Relaxed structures from a DFT study of interstitial H at the inversion domain boundary of the type IDB* on (10-10) in AlN (P63mc)

They can include metastable forms and reference structures, such as a clean host or a free molecule. Learned potentials proposed many of the starting structures, and made any amorphous part.

A guest at one site (Al168HN168, charge +1), relaxed in r2SCAN:
337
Lattice="9.3213 0 0 0 9.9579 0 0 0 37.7299" pbc="T T T"
N 9.292 3.033 0.848
Al 9.297 9.889 0.847
N 3.081 3.029 0.887
N 6.198 3.033 0.87
Al 3.098 4.945 0.855
Al 6.203 4.935 0.86
Al 9.306 4.94 0.856
N 3.104 8.004 0.866
N 6.207 8.009 0.869
N 9.31 8.002 0.863
Al 3.112 9.895 0.853
Al 6.206 9.906 0.857
Al 1.495 2.363 1.628
Al 7.748 2.439 1.748
Al 1.546 7.432 1.747
N 1.541 0.513 1.758
N 4.652 0.538 1.768
N 7.761 0.543 1.761
Al 4.658 2.43 1.757
N 1.541 5.527 1.768
N 4.648 5.515 1.77
N 7.758 5.521 1.767
Al 4.657 7.418 1.76
Al 7.758 7.422 1.76
H 2.482 3.371 2.985
N 7.793 3.042 3.548
N 1.644 3.076 3.512
N 4.648 3.033 3.566
Al 4.664 4.95 3.567
Al 7.758 4.948 3.557
Al 1.525 5.094 3.582
N 1.554 7.996 3.561
N 4.666 8.01 3.559
N 7.768 8.023 3.558
Al 1.563 9.893 3.558
Al 4.676 9.903 3.557
Al 7.771 9.922 3.554
N 0.025 0.569 4.442
N 3.114 0.521 4.466
N 6.222 0.555 4.453
Al 6.23 2.449 4.455
Al 9.306 2.444 4.462
N 3.106 5.534 4.464
N 6.214 5.526 4.459
N 9.298 5.541 4.471
Al 3.121 7.437 4.466
Al 6.219 7.427 4.459
Al 9.308 7.445 4.466
Al 3.196 2.374 4.559
N 0.028 3.054 6.224
N 6.228 3.051 6.242
N 0.007 8.037 6.249
N 6.222 8.029 6.247
N 3.123 3.051 6.274
Al 0.004 4.948 6.278
Al 3.115 4.947 6.278
Al 6.222 4.943 6.27
N 3.115 8.021 6.256
Al 0.014 9.925 6.269
Al 3.118 9.9 6.29
Al 6.225 9.92 6.266
N 1.565 0.549 7.125
N 4.672 0.55 7.124
N 7.781 0.553 7.114
Al 1.565 2.464 7.142
Al 4.687 2.469 7.149
Al 7.782 2.469 7.122
N 1.558 5.524 7.125
N 4.67 5.522 7.126
N 7.774 5.524 7.127
Al 1.558 7.444 7.132
Al 4.673 7.442 7.132
Al 7.774 7.448 7.13
Al 1.561 0.644 9.021
Al 4.671 0.643 9.02
Al 7.778 0.647 9.011
N 1.561 2.566 9.002
N 4.673 2.565 9.008
N 7.78 2.57 8.99
Al 1.561 5.626 9.02
Al 4.669 5.625 9.02
Al 7.775 5.626 9.019
N 1.56 7.546 8.999
N 4.669 7.545 9
N 7.776 7.546 8.998
N 0.007 0.06 9.872
N 3.116 0.058 9.873
N 6.226 0.06 9.871
Al 0.008 3.15 9.878
Al 3.116 3.149 9.879
Al 6.227 3.149 9.877
N 0.007 5.039 9.874
N 3.115 5.038 9.873
N 6.223 5.038 9.874
Al 0.007 8.128 9.875
Al 3.115 8.126 9.875
Al 6.223 8.128 9.875
Al 0.006 0.657 11.681
Al 3.114 0.656 11.681
Al 6.223 0.657 11.68
N 0.006 2.554 11.664
N 3.114 2.553 11.665
N 6.224 2.554 11.664
Al 0.007 5.637 11.682
Al 3.114 5.636 11.682
Al 6.221 5.636 11.682
N 0.007 7.533 11.664
N 3.114 7.533 11.664
N 6.221 7.533 11.664
N 1.56 0.063 12.56
N 4.668 0.063 12.559
N 7.775 0.063 12.561
Al 1.56 3.141 12.569
Al 4.669 3.141 12.569
Al 7.775 3.142 12.571
N 1.56 5.042 12.56
N 4.668 5.042 12.56
N 7.775 5.042 12.561
Al 1.56 8.12 12.569
Al 4.668 8.12 12.569
Al 7.774 8.12 12.569
Al 1.559 0.652 14.364
Al 4.666 0.652 14.363
Al 7.773 0.652 14.364
N 1.559 2.551 14.355
N 4.666 2.551 14.354
N 7.773 2.551 14.355
Al 1.559 5.631 14.364
Al 4.666 5.631 14.364
Al 7.773 5.631 14.365
N 1.559 7.53 14.354
N 4.666 7.53 14.354
N 7.773 7.53 14.355
N 0.005 0.061 15.251
N 3.113 0.061 15.25
N 6.22 0.061 15.251
Al 0.005 3.14 15.258
Al 3.112 3.14 15.258
Al 6.219 3.14 15.258
N 0.005 5.04 15.251
N 3.112 5.04 15.251
N 6.219 5.04 15.251
Al 0.005 8.119 15.258
Al 3.112 8.119 15.258
Al 6.219 8.119 15.258
N 0.004 2.549 17.045
N 3.111 2.55 17.045
N 6.218 2.549 17.045
N 0.003 7.529 17.045
N 3.111 7.529 17.045
N 6.218 7.528 17.045
Al 0.004 0.65 17.051
Al 3.111 0.65 17.05
Al 6.218 0.65 17.051
Al 0.004 5.629 17.051
Al 3.111 5.629 17.051
Al 6.218 5.629 17.051
N 1.557 0.06 17.941
N 4.664 0.06 17.941
N 7.771 0.06 17.941
Al 1.557 3.139 17.946
Al 4.664 3.139 17.946
Al 7.771 3.139 17.946
N 1.557 5.039 17.941
N 4.664 5.039 17.941
N 7.771 5.039 17.941
Al 1.557 8.118 17.945
Al 4.664 8.118 17.945
Al 7.771 8.118 17.946
Al 1.555 0.649 19.738
Al 4.662 0.649 19.738
Al 7.77 0.649 19.738
N 1.555 2.549 19.735
N 4.662 2.549 19.735
N 7.769 2.549 19.735
Al 1.555 5.628 19.738
Al 4.662 5.628 19.738
Al 7.77 5.628 19.738
N 1.555 7.528 19.735
N 4.662 7.528 19.735
N 7.769 7.528 19.735
N 0.002 0.06 20.631
N 3.109 0.06 20.631
N 6.216 0.06 20.631
Al 0.001 3.139 20.632
Al 3.109 3.139 20.632
Al 6.216 3.139 20.632
N 0.002 5.039 20.631
N 3.109 5.039 20.631
N 6.216 5.039 20.631
Al 0.001 8.118 20.632
Al 3.109 8.118 20.632
Al 6.216 8.118 20.632
Al 0 0.649 22.427
Al 3.107 0.649 22.427
Al 6.214 0.649 22.427
N 0 2.55 22.426
N 3.107 2.55 22.426
N 6.214 2.55 22.426
Al 0 5.628 22.427
Al 3.107 5.628 22.427
Al 6.214 5.628 22.427
N 0 7.529 22.426
N 3.107 7.529 22.426
N 6.214 7.529 22.426
N 1.553 0.061 23.322
N 4.66 0.061 23.322
N 7.768 0.061 23.322
Al 1.553 3.143 23.315
Al 4.66 3.143 23.315
Al 7.767 3.143 23.315
N 1.553 5.04 23.322
N 4.66 5.04 23.322
N 7.768 5.04 23.322
Al 1.553 8.122 23.315
Al 4.66 8.122 23.315
Al 7.767 8.122 23.315
Al 1.552 0.655 25.119
Al 4.659 0.655 25.119
Al 7.766 0.655 25.119
N 1.551 2.545 25.113
N 4.659 2.545 25.113
N 7.766 2.545 25.113
Al 1.552 5.634 25.119
Al 4.659 5.634 25.119
Al 7.766 5.634 25.119
N 1.551 7.524 25.113
N 4.659 7.524 25.113
N 7.766 7.524 25.113
N 3.105 0.072 25.986
N 6.212 0.073 25.986
N 9.319 0.073 25.986
Al 3.105 3.131 25.977
Al 6.212 3.131 25.977
Al 9.319 3.131 25.977
N 3.105 5.051 25.986
N 6.212 5.051 25.986
N 9.319 5.051 25.986
Al 3.105 8.11 25.977
Al 6.212 8.11 25.977
Al 9.319 8.11 25.977
N 3.102 3.034 27.862
N 6.209 3.034 27.862
N 9.317 3.034 27.862
Al 3.103 4.954 27.861
Al 6.21 4.954 27.861
Al 9.317 4.954 27.861
N 3.102 8.013 27.862
N 6.21 8.013 27.862
N 9.317 8.013 27.862
Al 3.103 9.933 27.861
Al 6.21 9.933 27.861
Al 9.317 9.933 27.861
N 1.549 0.56 28.735
N 4.656 0.56 28.735
N 7.763 0.56 28.735
Al 1.549 2.45 28.718
Al 4.656 2.45 28.718
Al 7.763 2.45 28.718
N 1.549 5.539 28.735
N 4.656 5.539 28.735
N 7.763 5.539 28.735
Al 1.549 7.429 28.718
Al 4.656 7.429 28.718
Al 7.763 7.429 28.718
N 1.547 3.041 30.527
N 4.653 3.041 30.526
N 7.761 3.041 30.527
Al 1.547 4.938 30.523
Al 4.654 4.938 30.522
Al 7.761 4.938 30.523
N 1.547 8.02 30.527
N 4.654 8.02 30.526
N 7.761 8.02 30.527
Al 1.547 9.917 30.523
Al 4.654 9.917 30.522
Al 7.762 9.917 30.523
N 3.101 0.551 31.423
N 6.207 0.551 31.422
N 9.315 0.551 31.423
Al 3.1 2.452 31.411
Al 6.206 2.452 31.41
Al 9.315 2.451 31.411
N 3.101 5.53 31.423
N 6.208 5.53 31.422
N 9.315 5.53 31.423
Al 3.101 7.43 31.411
Al 6.207 7.431 31.411
Al 9.315 7.43 31.411
N 3.099 3.038 33.217
N 6.203 3.039 33.215
N 9.313 3.038 33.217
Al 3.099 4.938 33.206
Al 6.206 4.938 33.205
Al 9.313 4.938 33.206
N 3.099 8.017 33.217
N 6.206 8.017 33.216
N 9.314 8.017 33.217
Al 3.1 9.916 33.206
Al 6.206 9.916 33.205
Al 9.313 9.916 33.206
N 1.546 0.547 34.114
N 4.652 0.548 34.114
N 7.759 0.547 34.112
Al 1.545 2.446 34.098
Al 4.652 2.447 34.1
Al 7.756 2.447 34.095
N 1.545 5.526 34.113
N 4.652 5.526 34.114
N 7.759 5.527 34.112
Al 1.546 7.426 34.1
Al 4.653 7.426 34.101
Al 7.759 7.426 34.1
N 1.543 3.032 35.909
N 4.65 3.036 35.91
N 7.749 3.036 35.9
Al 1.543 4.934 35.893
Al 4.653 4.936 35.895
Al 7.755 4.936 35.893
N 1.546 8.012 35.908
N 4.652 8.013 35.908
N 7.758 8.012 35.906
Al 1.545 9.911 35.894
Al 4.653 9.912 35.895
Al 7.756 9.91 35.892
N 3.098 0.546 36.808
N 6.205 0.543 36.805
N 9.311 0.543 36.802
Al 3.1 2.444 36.784
Al 6.202 2.442 36.791
Al 9.298 2.441 36.766
N 3.096 5.519 36.804
N 6.204 5.522 36.806
N 9.312 5.52 36.803
Al 3.1 7.42 36.788
Al 6.206 7.422 36.793
Al 9.311 7.419 36.787

A guest at one site (Al168HN168, charge +1), relaxed in r2SCAN:
337
Lattice="9.3213 0 0 0 9.9579 0 0 0 37.7299" pbc="T T T"
N 3.135 8.026 0.837
N 9.294 8.026 0.837
Al 3.131 9.914 0.836
Al 6.215 9.917 0.848
Al 9.298 9.914 0.836
N 0.012 3.028 0.869
N 3.096 3.028 0.869
N 6.215 3.039 0.868
Al 0.001 4.932 0.858
Al 3.107 4.932 0.858
Al 6.215 4.937 0.856
N 6.215 8.015 0.857
Al 1.554 7.497 1.631
Al 1.554 2.364 1.699
N 1.554 5.583 1.733
Al 4.671 7.419 1.746
Al 7.758 7.419 1.746
N 1.554 0.468 1.758
N 4.664 0.551 1.759
N 7.765 0.551 1.759
Al 4.662 2.449 1.755
Al 7.767 2.449 1.755
N 4.656 5.52 1.766
N 7.773 5.52 1.766
H 1.554 3.788 3.532
N 4.688 8.029 3.541
N 7.741 8.029 3.541
Al 4.684 9.92 3.545
Al 7.745 9.92 3.545
N 1.554 2.779 3.552
N 4.649 3.03 3.562
N 7.78 3.03 3.562
Al 4.656 4.934 3.557
Al 7.773 4.934 3.557
Al 1.554 5.759 3.559
N 1.554 7.856 3.557
Al 1.554 9.86 3.556
N 0 0.473 4.457
N 3.108 0.473 4.457
N 6.215 0.561 4.457
Al 3.153 2.368 4.48
Al 9.276 2.368 4.48
Al 6.215 2.456 4.458
N 6.214 5.518 4.452
N 3.135 5.589 4.472
N 9.294 5.589 4.472
Al 6.215 7.414 4.454
Al 3.209 7.501 4.516
Al 9.22 7.501 4.516
N -0.001 3.042 6.232
N 3.109 3.042 6.232
N 6.214 3.052 6.246
N 6.215 8.026 6.244
Al 0.001 4.936 6.263
Al 3.106 4.936 6.263
Al 6.215 4.939 6.267
N 3.114 8.038 6.285
N 9.315 8.038 6.285
Al 3.111 9.918 6.296
Al 6.215 9.922 6.265
Al 9.318 9.918 6.296
N 1.554 0.552 7.125
N 4.665 0.553 7.124
N 7.764 0.553 7.124
Al 1.554 2.469 7.126
Al 4.666 2.472 7.133
Al 7.763 2.472 7.133
N 1.554 5.518 7.119
N 4.659 5.52 7.124
N 7.77 5.52 7.124
Al 1.554 7.436 7.142
Al 4.673 7.439 7.147
Al 7.757 7.439 7.147
Al 1.554 0.65 9.019
Al 4.663 0.648 9.018
Al 7.766 0.648 9.018
N 1.554 2.571 8.994
N 4.661 2.569 8.999
N 7.769 2.569 8.999
Al 1.554 5.617 9.019
Al 4.661 5.617 9.02
Al 7.768 5.617 9.02
N 1.554 7.538 9.003
N 4.664 7.539 9.007
N 7.765 7.539 9.007
N 0 0.058 9.87
N 3.108 0.058 9.87
N 6.215 0.058 9.873
Al 0.001 3.148 9.876
Al 3.107 3.148 9.876
Al 6.215 3.147 9.878
N 0.001 5.035 9.874
N 3.107 5.035 9.874
N 6.215 5.035 9.875
Al 0 8.124 9.877
Al 3.108 8.124 9.877
Al 6.215 8.126 9.883
Al 0 0.655 11.68
Al 3.108 0.655 11.68
Al 6.215 0.656 11.682
N 0.001 2.552 11.663
N 3.107 2.552 11.663
N 6.215 2.552 11.664
Al 0.001 5.635 11.682
Al 3.107 5.635 11.682
Al 6.215 5.635 11.683
N 0 7.532 11.665
N 3.107 7.532 11.665
N 6.215 7.531 11.668
N 1.554 0.062 12.559
N 4.661 0.062 12.56
N 7.768 0.062 12.56
Al 1.554 3.14 12.569
Al 4.661 3.14 12.569
Al 7.768 3.14 12.569
N 1.554 5.041 12.56
N 4.661 5.041 12.56
N 7.768 5.041 12.56
Al 1.554 8.119 12.57
Al 4.661 8.119 12.571
Al 7.769 8.119 12.571
Al 1.554 0.651 14.363
Al 4.661 0.651 14.364
Al 7.768 0.651 14.363
N 1.554 2.55 14.353
N 4.661 2.55 14.354
N 7.768 2.55 14.354
Al 1.554 5.63 14.364
Al 4.661 5.63 14.364
Al 7.768 5.63 14.364
N 1.554 7.529 14.354
N 4.661 7.529 14.355
N 7.768 7.529 14.355
N 0 0.06 15.249
N 3.107 0.06 15.249
N 6.215 0.06 15.249
N 0 5.039 15.25
N 3.107 5.039 15.25
N 6.215 5.039 15.25
Al 0 3.14 15.257
Al 3.107 3.14 15.257
Al 6.215 3.14 15.257
Al 0.001 8.119 15.258
Al 3.107 8.119 15.258
Al 6.215 8.119 15.258
Al 0 0.65 17.049
Al 3.107 0.65 17.049
Al 6.215 0.65 17.049
N 0 2.549 17.043
N 3.107 2.549 17.043
N 6.215 2.549 17.043
Al 0 5.629 17.05
Al 3.107 5.629 17.05
Al 6.215 5.629 17.05
N 0 7.528 17.044
N 3.107 7.528 17.044
N 6.215 7.528 17.044
N 1.554 0.06 17.939
N 4.661 0.06 17.939
N 7.768 0.06 17.939
Al 1.554 3.139 17.944
Al 4.661 3.139 17.944
Al 7.768 3.139 17.944
N 1.554 5.039 17.939
N 4.661 5.039 17.939
N 7.768 5.039 17.939
Al 1.554 8.118 17.944
Al 4.661 8.118 17.944
Al 7.768 8.118 17.944
Al 1.554 0.65 19.736
Al 4.661 0.65 19.736
Al 7.768 0.65 19.736
N 1.554 2.55 19.733
N 4.661 2.55 19.733
N 7.768 2.55 19.733
Al 1.554 5.629 19.736
Al 4.661 5.629 19.736
Al 7.768 5.629 19.736
N 1.554 7.529 19.733
N 4.661 7.529 19.733
N 7.768 7.529 19.733
N 0 0.061 20.629
N 3.107 0.061 20.629
N 6.215 0.061 20.629
Al 0 3.14 20.63
Al 3.107 3.14 20.63
Al 6.215 3.14 20.63
N 0 5.04 20.629
N 3.107 5.04 20.629
N 6.215 5.04 20.629
Al 0 8.119 20.63
Al 3.107 8.119 20.63
Al 6.215 8.119 20.63
Al 0 0.651 22.424
Al 3.108 0.651 22.424
Al 6.215 0.651 22.424
N 0 2.551 22.423
N 3.108 2.551 22.423
N 6.215 2.551 22.423
Al 0 5.629 22.424
Al 3.108 5.629 22.424
Al 6.215 5.629 22.424
N 0 7.53 22.423
N 3.108 7.53 22.423
N 6.215 7.53 22.423
N 1.554 0.063 23.318
N 4.661 0.063 23.318
N 7.768 0.063 23.318
Al 1.554 3.145 23.312
Al 4.661 3.145 23.312
Al 7.768 3.145 23.312
N 1.554 5.042 23.318
N 4.661 5.042 23.318
N 7.768 5.042 23.318
Al 1.554 8.124 23.312
Al 4.661 8.124 23.312
Al 7.768 8.124 23.312
Al 1.554 0.657 25.115
Al 4.661 0.657 25.115
Al 7.768 0.657 25.115
N 1.554 2.547 25.109
N 4.661 2.547 25.11
N 7.768 2.547 25.11
Al 1.554 5.636 25.116
Al 4.661 5.636 25.116
Al 7.768 5.636 25.116
N 1.554 7.526 25.109
N 4.661 7.526 25.109
N 7.768 7.526 25.109
N 0 0.075 25.981
N 3.107 0.075 25.981
N 6.215 0.075 25.981
Al 0 3.133 25.973
Al 3.107 3.133 25.973
Al 6.215 3.133 25.973
N 0 5.054 25.982
N 3.107 5.054 25.982
N 6.215 5.054 25.982
Al 0 8.112 25.973
Al 3.107 8.112 25.973
Al 6.215 8.112 25.973
N 0.001 3.037 27.858
N 3.107 3.037 27.858
N 6.215 3.037 27.858
Al 0 4.957 27.857
Al 3.107 4.957 27.857
Al 6.215 4.957 27.857
N 0.001 8.016 27.857
N 3.107 8.016 27.857
N 6.215 8.016 27.857
Al 0.001 9.936 27.856
Al 3.107 9.936 27.856
Al 6.215 9.936 27.856
N 1.554 0.564 28.73
N 4.661 0.564 28.729
N 7.768 0.564 28.729
Al 1.554 2.453 28.714
Al 4.661 2.453 28.713
Al 7.768 2.453 28.713
N 1.554 5.542 28.731
N 4.661 5.542 28.73
N 7.768 5.542 28.73
Al 1.554 7.432 28.713
Al 4.661 7.432 28.712
Al 7.768 7.432 28.712
N 1.554 3.045 30.522
N 4.661 3.045 30.522
N 7.768 3.045 30.522
Al 1.554 4.942 30.518
Al 4.661 4.942 30.518
Al 7.768 4.942 30.518
N 1.554 8.024 30.521
N 4.661 8.024 30.52
N 7.769 8.024 30.52
Al 1.554 9.921 30.517
Al 4.661 9.921 30.517
Al 7.768 9.921 30.517
N 0 0.555 31.416
N 3.107 0.555 31.416
N 6.215 0.556 31.415
Al 0 2.456 31.406
Al 3.108 2.456 31.406
Al 6.215 2.456 31.405
N 0 5.534 31.418
N 3.108 5.534 31.418
N 6.215 5.534 31.417
Al 0.001 7.435 31.404
Al 3.107 7.435 31.404
Al 6.215 7.435 31.402
N 0 3.043 33.212
N 3.108 3.043 33.212
N 6.215 3.043 33.211
Al 0 4.942 33.201
Al 3.108 4.942 33.201
Al 6.215 4.942 33.201
N 0 8.022 33.21
N 3.108 8.022 33.21
N 6.215 8.023 33.206
Al 0 9.921 33.199
Al 3.108 9.921 33.199
Al 6.215 9.922 33.197
N 1.554 0.552 34.107
N 4.662 0.554 34.105
N 7.768 0.554 34.105
Al 1.554 2.452 34.094
Al 4.662 2.453 34.095
Al 7.767 2.453 34.095
N 1.554 5.532 34.109
N 4.661 5.531 34.109
N 7.768 5.531 34.109
Al 1.554 7.431 34.091
Al 4.663 7.431 34.088
Al 7.766 7.431 34.088
N 1.554 3.04 35.901
N 4.663 3.041 35.903
N 7.766 3.041 35.903
Al 1.554 4.938 35.889
Al 4.663 4.939 35.89
Al 7.766 4.939 35.89
N 1.554 8.017 35.902
N 4.665 8.02 35.892
N 7.764 8.02 35.892
Al 1.554 9.919 35.887
Al 4.664 9.92 35.883
Al 7.766 9.92 35.883
N 6.215 0.549 36.797
N -0.001 0.554 36.793
N 3.109 0.554 36.793
Al 6.215 2.449 36.789
Al 3.11 2.453 36.779
Al 9.32 2.453 36.779
N 0 5.523 36.803
N 3.108 5.523 36.803
N 6.215 5.529 36.802
Al 3.118 7.421 36.765
Al 6.215 7.428 36.781
Al 9.311 7.421 36.765

A guest at one site (Al168HN168, charge +1), relaxed in r2SCAN:
337
Lattice="9.3213 0 0 0 9.9579 0 0 0 37.7299" pbc="T T T"
Al 0 4.931 0.835
Al 3.118 4.932 0.831
Al 6.204 4.932 0.831
Al 3.113 9.92 0.847
Al 6.209 9.92 0.847
N 0 3.032 0.869
N 3.105 3.033 0.864
N 6.217 3.033 0.864
N 0 8.02 0.857
N 3.111 8.021 0.858
N 6.211 8.021 0.858
Al 0 9.918 0.853
N 1.56 5.537 1.723
N 7.762 5.537 1.723
Al 1.557 7.426 1.721
Al 4.661 7.428 1.75
Al 7.765 7.426 1.721
N 1.555 0.538 1.775
N 4.661 0.549 1.76
N 7.767 0.538 1.775
Al 1.552 2.442 1.755
Al 4.661 2.446 1.75
Al 7.77 2.442 1.755
N 4.661 5.522 1.762
N 1.581 3.096 3.539
N 7.741 3.096 3.539
Al 1.658 5.012 3.49
Al 7.664 5.012 3.49
Al 1.598 9.837 3.528
Al 7.724 9.837 3.528
Al 4.661 9.925 3.548
N 4.661 3.026 3.558
Al 4.661 4.925 3.552
N 1.554 7.937 3.554
N 7.768 7.937 3.554
N 4.661 8.026 3.551
N 3.096 0.538 4.448
N 6.226 0.538 4.448
Al 3.103 2.438 4.449
Al 6.219 2.438 4.449
N 0 0.288 4.458
H 0 1.298 4.463
Al 0 3.282 4.451
N 0 5.361 4.456
N 3.135 5.537 4.469
N 6.187 5.537 4.469
Al 0 7.362 4.453
Al 3.131 7.425 4.461
Al 6.191 7.425 4.461
N 3.102 3.04 6.239
N 6.22 3.04 6.239
N 0 7.948 6.249
N 3.111 8.028 6.247
N 6.211 8.028 6.247
N 0 3.1 6.28
Al 3.117 4.929 6.271
Al 6.205 4.929 6.271
Al 0 9.834 6.318
Al 3.109 9.916 6.261
Al 6.213 9.916 6.261
Al 0 4.997 6.397
N 1.544 0.529 7.118
N 4.661 0.545 7.116
N 7.778 0.53 7.118
Al 1.555 2.451 7.119
Al 4.661 2.462 7.121
Al 7.767 2.451 7.119
N 1.583 5.532 7.148
N 4.661 5.518 7.13
N 7.739 5.532 7.148
Al 1.577 7.44 7.143
Al 4.661 7.441 7.132
Al 7.745 7.44 7.143
Al 1.555 0.643 9.018
Al 4.661 0.647 9.011
Al 7.767 0.643 9.018
N 1.554 2.562 8.988
N 4.661 2.567 8.99
N 7.768 2.562 8.988
Al 1.564 5.632 9.04
Al 4.661 5.621 9.021
Al 7.758 5.632 9.04
N 4.661 7.542 9
N 1.555 7.551 9.007
N 7.767 7.551 9.007
N 0 0.06 9.872
N 3.109 0.06 9.87
N 6.213 0.06 9.87
Al 0 3.144 9.868
Al 3.108 3.145 9.87
Al 6.214 3.145 9.87
N 0 5.038 9.871
N 3.111 5.035 9.881
N 6.211 5.035 9.881
Al 0 8.13 9.882
Al 3.112 8.13 9.88
Al 6.21 8.13 9.88
Al 0 0.658 11.681
Al 3.108 0.658 11.68
Al 6.214 0.658 11.68
N 0 2.555 11.658
N 3.107 2.553 11.66
N 6.215 2.553 11.66
Al 0 5.635 11.685
Al 3.11 5.635 11.687
Al 6.212 5.635 11.687
N 0 7.532 11.666
N 3.108 7.533 11.666
N 6.214 7.533 11.666
N 1.554 0.063 12.558
N 4.661 0.063 12.559
N 7.768 0.063 12.558
Al 1.554 3.141 12.567
Al 4.661 3.14 12.567
Al 7.768 3.141 12.567
N 1.554 5.042 12.561
N 4.661 5.041 12.565
N 7.768 5.042 12.561
Al 1.554 8.121 12.571
Al 4.661 8.121 12.572
Al 7.768 8.121 12.571
Al 1.554 0.652 14.363
Al 4.661 0.652 14.364
Al 7.768 0.652 14.363
N 1.554 2.551 14.351
N 4.661 2.551 14.352
N 7.768 2.551 14.351
Al 1.554 5.631 14.365
Al 4.661 5.631 14.367
Al 7.768 5.631 14.365
N 1.554 7.53 14.354
N 4.661 7.53 14.355
N 7.768 7.53 14.354
N 0 0.061 15.248
N 3.107 0.061 15.249
N 6.215 0.061 15.249
N 0 5.04 15.25
Al 0 3.14 15.256
Al 3.107 3.14 15.257
Al 6.215 3.14 15.257
N 3.107 5.04 15.25
N 6.215 5.04 15.25
Al 0 8.12 15.258
Al 3.107 8.12 15.259
Al 6.215 8.12 15.259
Al 0 0.651 17.049
Al 3.107 0.651 17.05
Al 6.215 0.651 17.05
N 0 2.55 17.042
N 3.107 2.55 17.042
N 6.215 2.55 17.042
N 0 7.529 17.043
N 3.107 7.529 17.044
N 6.215 7.529 17.044
Al 0 5.63 17.051
Al 3.107 5.63 17.051
Al 6.215 5.63 17.051
N 1.554 0.061 17.939
N 4.661 0.061 17.939
N 7.768 0.061 17.939
Al 1.554 3.14 17.944
Al 4.661 3.14 17.944
Al 7.768 3.14 17.944
N 1.554 5.039 17.939
N 4.661 5.039 17.939
N 7.768 5.039 17.939
Al 1.554 8.119 17.945
Al 4.661 8.119 17.945
Al 7.768 8.119 17.945
Al 1.554 0.651 19.737
Al 4.661 0.651 19.737
Al 7.768 0.651 19.737
N 1.554 2.55 19.733
N 4.661 2.55 19.733
N 7.768 2.55 19.733
Al 1.554 5.629 19.737
Al 4.661 5.629 19.737
Al 7.768 5.629 19.737
N 1.554 7.529 19.733
N 4.661 7.529 19.733
N 7.768 7.529 19.733
N 0 0.061 20.628
N 3.107 0.061 20.628
N 6.215 0.061 20.628
Al 0 3.141 20.63
Al 3.107 3.141 20.63
Al 6.215 3.141 20.63
N 0 5.04 20.629
N 3.107 5.04 20.629
N 6.215 5.04 20.629
Al 0 8.12 20.631
Al 3.107 8.12 20.631
Al 6.215 8.12 20.631
Al 0 0.651 22.425
Al 3.107 0.651 22.425
Al 6.215 0.651 22.425
N 0 2.551 22.422
N 3.107 2.551 22.422
N 6.215 2.551 22.422
Al 0 5.63 22.425
Al 3.107 5.63 22.425
Al 6.215 5.63 22.425
N 0 7.53 22.423
N 3.107 7.53 22.423
N 6.215 7.53 22.423
N 1.554 0.063 23.318
N 4.661 0.063 23.318
N 7.768 0.063 23.318
Al 1.554 3.145 23.313
Al 4.661 3.145 23.313
Al 7.768 3.145 23.313
N 1.554 5.042 23.318
N 4.661 5.042 23.318
N 7.768 5.042 23.318
Al 1.554 8.124 23.313
Al 4.661 8.124 23.313
Al 7.768 8.124 23.313
Al 1.554 0.657 25.116
Al 4.661 0.657 25.116
Al 7.768 0.657 25.116
N 1.554 2.547 25.109
N 4.661 2.547 25.109
N 7.768 2.547 25.109
Al 1.554 5.636 25.116
Al 4.661 5.636 25.116
Al 7.768 5.636 25.116
N 1.554 7.526 25.109
N 4.661 7.526 25.109
N 7.768 7.526 25.109
N 0 0.075 25.981
N 3.107 0.075 25.982
N 6.215 0.075 25.982
Al 0 3.133 25.974
Al 3.107 3.133 25.974
Al 6.215 3.133 25.974
N 0 5.053 25.981
N 3.107 5.053 25.981
N 6.215 5.053 25.981
Al 0 8.112 25.974
Al 3.107 8.112 25.974
Al 6.215 8.112 25.974
N 0 3.037 27.857
N 3.107 3.037 27.857
N 6.215 3.037 27.857
Al 0 4.957 27.857
Al 3.107 4.957 27.857
Al 6.215 4.957 27.857
N 0 8.016 27.857
N 3.107 8.016 27.857
N 6.215 8.016 27.857
Al 0 9.936 27.857
Al 3.107 9.936 27.857
Al 6.215 9.936 27.857
N 1.554 0.564 28.73
N 4.661 0.564 28.73
N 7.768 0.564 28.73
Al 1.554 2.453 28.714
Al 4.661 2.453 28.714
Al 7.768 2.453 28.714
N 1.554 5.542 28.729
N 4.661 5.543 28.729
N 7.768 5.542 28.729
Al 1.554 7.432 28.714
Al 4.661 7.432 28.714
Al 7.768 7.432 28.714
N 1.554 3.045 30.521
N 4.661 3.045 30.521
N 7.768 3.045 30.521
Al 1.554 4.942 30.517
Al 4.661 4.942 30.517
Al 7.768 4.942 30.517
N 1.554 8.024 30.521
N 4.661 8.024 30.521
N 7.768 8.024 30.521
Al 1.554 9.921 30.519
Al 4.661 9.921 30.519
Al 7.768 9.921 30.519
N 0 0.556 31.417
N 3.107 0.556 31.417
N 6.215 0.556 31.417
Al 0 2.456 31.407
Al 3.107 2.456 31.407
Al 6.215 2.456 31.407
N 0 5.535 31.415
N 3.107 5.535 31.415
N 6.215 5.535 31.415
Al 0 7.435 31.406
Al 3.107 7.436 31.405
Al 6.215 7.436 31.405
N 0 3.044 33.212
N 3.107 3.044 33.211
N 6.215 3.044 33.212
Al 0 4.943 33.199
Al 3.107 4.943 33.198
Al 6.215 4.943 33.198
N 0 8.023 33.211
N 3.107 8.023 33.21
N 6.215 8.023 33.21
Al 0 9.922 33.201
Al 3.107 9.922 33.201
Al 6.215 9.922 33.201
N 1.553 0.554 34.109
N 4.661 0.554 34.107
N 7.769 0.554 34.109
Al 1.554 2.453 34.096
Al 4.661 2.453 34.095
Al 7.768 2.453 34.096
N 1.554 5.533 34.104
N 4.661 5.533 34.101
N 7.768 5.533 34.104
Al 1.554 7.432 34.093
Al 4.661 7.433 34.092
Al 7.768 7.432 34.093
N 1.553 3.041 35.903
N 4.661 3.04 35.902
N 7.769 3.041 35.903
Al 1.555 4.94 35.884
Al 4.661 4.94 35.879
Al 7.767 4.94 35.884
N 1.554 8.02 35.9
N 4.661 8.022 35.898
N 7.768 8.02 35.9
Al 1.553 9.92 35.89
Al 4.661 9.921 35.888
Al 7.769 9.92 35.89
N 0 0.551 36.803
N 3.107 0.551 36.798
N 6.215 0.551 36.798
Al 0 2.449 36.786
Al 3.107 2.449 36.785
Al 6.215 2.449 36.785
N 0 5.529 36.792
N 3.111 5.53 36.789
N 6.211 5.53 36.789
Al 0 7.429 36.778
Al 3.11 7.431 36.78
Al 6.212 7.431 36.78
